Relaxed structures: CuZn(110) on C-ended WC(0001) (tungsten carbide structure)

The metal film is strained to fit the substrate, and the learned potential PET-MAD placed it. DFT then relaxed the substrate's upper half and the film's two nearest planes, with the rest of the film rigid.

The strained film alone (24 Cu and 24 Zn atoms), relaxed in r2SCAN+rVV10:
48
Lattice="0 5.0345 0 -14.5335 0 0 0 0 25.6822" pbc="T T F"
Zn -13.022 1.566 13.868
Zn -5.696 1.56 13.859
Zn -10.562 3.155 13.873
Zn -3.405 3.228 13.874
Zn -0.834 4.9 13.872
Zn -8.196 4.954 13.872
Cu -10.662 0.631 14.025
Cu -3.259 0.706 14.033
Cu -8.099 2.434 14.026
Cu -0.987 2.375 14.026
Cu -12.922 4.09 14.019
Cu -5.812 4.078 14.02
Cu -14.202 0.699 16.001
Cu -6.938 0.698 15.97
Zn -9.367 1.525 15.981
Zn -2.099 1.53 16.029
Cu -4.518 2.347 16.014
Cu -11.793 2.361 15.996
Zn -14.213 3.215 15.978
Zn -6.942 3.22 16.043
Cu -9.365 4.043 15.966
Cu -2.105 4.047 15.964
Zn -11.787 4.876 16.05
Zn -4.531 4.873 15.994
Cu -10.58 0.689 18.032
Cu -3.313 0.689 18.032
Zn -13.002 1.528 18.032
Zn -5.735 1.528 18.032
Cu -8.157 2.367 18.032
Cu -0.891 2.367 18.032
Zn -10.58 3.206 18.032
Zn -3.313 3.206 18.032
Cu -13.002 4.045 18.032
Cu -5.735 4.045 18.032
Zn -8.157 4.885 18.032
Zn -0.891 4.885 18.032
Cu -14.213 0.689 20.088
Cu -6.946 0.689 20.088
Zn -9.369 1.528 20.087
Zn -2.102 1.528 20.087
Cu -11.791 2.367 20.088
Cu -4.524 2.367 20.088
Zn -14.213 3.206 20.087
Zn -6.946 3.206 20.087
Cu -9.368 4.045 20.088
Cu -2.102 4.045 20.088
Zn -11.791 4.884 20.087
Zn -4.524 4.884 20.087

The substrate's slab alone (30 C and 30 W atoms), relaxed in r2SCAN+rVV10:
60
Lattice="0 5.0345 0 -14.5335 0 0 0 0 25.6822" pbc="T T F"
W -13.08 2.517 5.5
W -10.174 2.517 5.5
W -7.267 2.517 5.5
W -4.36 2.517 5.5
W -1.454 2.517 5.5
W -11.627 5.034 5.5
W -8.72 5.034 5.5
W -5.814 5.034 5.5
W -2.907 5.034 5.5
W 0 5.034 5.5
C -11.627 1.678 6.859
C -8.72 1.678 6.859
C -5.814 1.678 6.859
C -2.907 1.678 6.859
C 0 1.678 6.859
C -13.08 4.195 6.859
C -10.174 4.195 6.859
C -7.267 4.195 6.859
C -4.36 4.195 6.859
C -1.454 4.195 6.859
W -11.627 0 8.296
W -8.72 0 8.296
W -5.813 0 8.296
W -2.907 0 8.296
W 0 0 8.296
W -13.08 2.517 8.296
W -10.173 2.517 8.296
W -7.267 2.517 8.296
W -4.36 2.517 8.296
W -1.453 2.517 8.296
C -11.627 1.678 9.665
C -8.72 1.678 9.665
C -5.814 1.678 9.665
C -2.907 1.678 9.665
C 0 1.678 9.665
C -13.08 4.196 9.665
C -10.174 4.196 9.665
C -7.267 4.196 9.665
C -4.36 4.196 9.665
C -1.454 4.196 9.665
W -13.081 2.517 11.188
W -10.174 2.517 11.188
W -7.267 2.517 11.188
W -4.36 2.517 11.188
W -1.454 2.517 11.188
W -11.627 5.034 11.188
W -8.721 5.034 11.188
W -5.814 5.034 11.188
W -2.907 5.034 11.188
W 0 5.034 11.188
C -11.628 1.673 12.275
C -8.721 1.673 12.275
C -5.815 1.673 12.275
C -2.908 1.673 12.275
C -0.001 1.673 12.275
C -13.081 4.191 12.275
C -10.175 4.191 12.275
C -7.268 4.191 12.275
C -4.361 4.191 12.275
C -1.455 4.191 12.275

The strained film alone (24 Cu and 24 Zn atoms), relaxed in r2SCAN+rVV10:
48
Lattice="0 5.0345 0 -14.5335 0 0 0 0 25.6822" pbc="T T F"
Zn -13.261 1.577 14.545
Zn -5.994 1.577 14.545
Zn -10.839 3.255 14.545
Zn -3.572 3.255 14.545
Zn -8.417 4.933 14.545
Zn -1.15 4.933 14.545
Cu -10.84 0.737 14.666
Cu -3.573 0.737 14.666
Cu -8.417 2.415 14.666
Cu -1.151 2.415 14.666
Cu -13.262 4.094 14.666
Cu -5.995 4.094 14.666
Cu -14.475 0.738 16.662
Cu -7.209 0.738 16.662
Zn -9.632 1.578 16.671
Zn -2.365 1.578 16.671
Cu -12.053 2.416 16.662
Cu -4.787 2.416 16.662
Zn -14.476 3.256 16.671
Zn -7.21 3.256 16.671
Cu -9.631 4.095 16.662
Cu -2.364 4.095 16.662
Zn -12.054 4.935 16.671
Zn -4.787 4.935 16.671
Cu -10.843 0.738 18.702
Cu -3.577 0.738 18.702
Zn -13.266 1.577 18.702
Zn -5.999 1.577 18.702
Cu -8.421 2.416 18.702
Cu -1.154 2.416 18.702
Zn -10.843 3.255 18.702
Zn -3.577 3.255 18.702
Cu -13.265 4.094 18.702
Cu -5.999 4.094 18.702
Zn -8.421 4.934 18.702
Zn -1.154 4.934 18.702
Cu -14.477 0.738 20.757
Cu -7.21 0.738 20.757
Zn -9.632 1.577 20.757
Zn -2.365 1.577 20.757
Cu -12.054 2.416 20.757
Cu -4.788 2.416 20.757
Zn -14.477 3.255 20.757
Zn -7.21 3.255 20.757
Cu -9.632 4.095 20.757
Cu -2.365 4.095 20.757
Zn -12.054 4.934 20.757
Zn -4.788 4.934 20.757
